Relaxed crystal structures

AgAuSe2 (P21/c), relaxed in HSE06:
{"group": "P2_1/c", "cell": {"a": 6.566, "b": 4.653, "c": 6.536, "beta": 110.59}, "sites": [["Ag", "2a", 0, 0, 0], ["Au", "2d", 0.5, 0, 0.5], ["Se", "4e", 0.2798, 0.1392, 0.732]]}

CsAuSe (Cmcm), relaxed in HSE06:
{"group": "Cmcm", "cell": {"a": 7.311, "b": 8.776, "c": 7.182}, "sites": [["Au", "4a", 0, 0, 0], ["Se", "4c", 0, 0.1873, 0.25], ["Cs", "4c", 0, 0.6338, 0.25]]}

CsAu3Se2 (P-3m1), relaxed in HSE06:
{"group": "P-3m1", "cell": {"a": 6.488, "c": 5.667}, "sites": [["Cs", "1b", 0, 0, 0.5], ["Au", "3e", 0.5, 0, 0], ["Se", "2d", "1/3", "2/3", 0.2769]]}

Cs3AuSe2 (R-3c), relaxed in HSE06:
{"group": "R-3c", "cell": {"a": 9.873, "c": 19.326}, "sites": [["Au", "6b", 0, 0, 0], ["Se", "12c", 0, 0, 0.1261], ["Cs", "18e", 0.2859, 0, 0.25]]}

Cs5AuSe2 (Imm2), relaxed in HSE06:
{"group": "Imm2", "cell": {"a": 5.721, "b": 18.533, "c": 8.652}, "sites": [["Au", "2a", 0, 0, 0.015], ["Se", "4d", 0, 0.3226, 0.9532], ["Cs", "2b", 0, 0.5, 0.794], ["Cs", "4d", 0, 0.1769, 0.2115], ["Cs", "4d", 0, 0.153, 0.7078]]}

AgAuSe (Imma), relaxed in HSE06:
{"group": "Imma", "cell": {"a": 8.7, "b": 7.588, "c": 10.704}, "sites": [["Au", "4a", 0, 0, 0], ["Ag", "4c", 0.25, 0.25, 0.25], ["Se", "4e", 0, 0.25, 0.1387]]}

AgAu3Se2 (R-3m), relaxed in HSE06:
{"group": "R-3m", "cell": {"a": 7.736, "c": 20.318}, "sites": [["Ag", "3a", 0, 0, 0], ["Au", "9d", 0.5, 0, 0.5], ["Se", "6c", 0, 0, 0.1223]]}

HgAu2Se2 (C2/c), relaxed in HSE06:
{"group": "C2/c", "cell": {"a": 8.899, "b": 9.732, "c": 9.174, "beta": 72.31}, "sites": [["Au", "4a", 0, 0, 0], ["Au", "4d", 0.25, 0.25, 0.5], ["Hg", "4e", 0, 0.2536, 0.25], ["Se", "8f", 1.0302, 0.2483, -0.0274]]}

Cs5AuSe2 (Cm), relaxed in HSE06:
{"group": "Cm", "cell": {"a": 16.661, "b": 5.141, "c": 10.424, "beta": 114.49}, "sites": [["Se", "2a", 0, 0, 0], ["Se", "2a", 0.6719, 0.5, 0.6561], ["Au", "2a", 0.3412, 0, 0.3577], ["Cs", "2a", -0.0075, 0, 0.345], ["Cs", "2a", 0.5539, 0, 0.7449], ["Cs", "2a", 0.3488, 0, -0.0138], ["Cs", "2a", 0.1511, 0.5, 0.1788], ["Cs", "2a", 0.8082, 0, 0.6361]]}

Cs2Se (Fm-3m), relaxed in HSE06:
{"group": "Fm-3m", "cell": {"a": 8.448}, "sites": [["Cs", "8c", 0.25, 0.25, 0.25], ["Se", "4a", 0, 0, 0]]}

RbAuSe (Cmcm), relaxed in HSE06:
{"group": "Cmcm", "cell": {"a": 6.912, "b": 8.459, "c": 7.088}, "sites": [["Au", "4a", 0, 0, 0], ["Se", "4c", 0, 0.1973, 0.25], ["Rb", "4c", 0, 0.6351, 0.25]]}
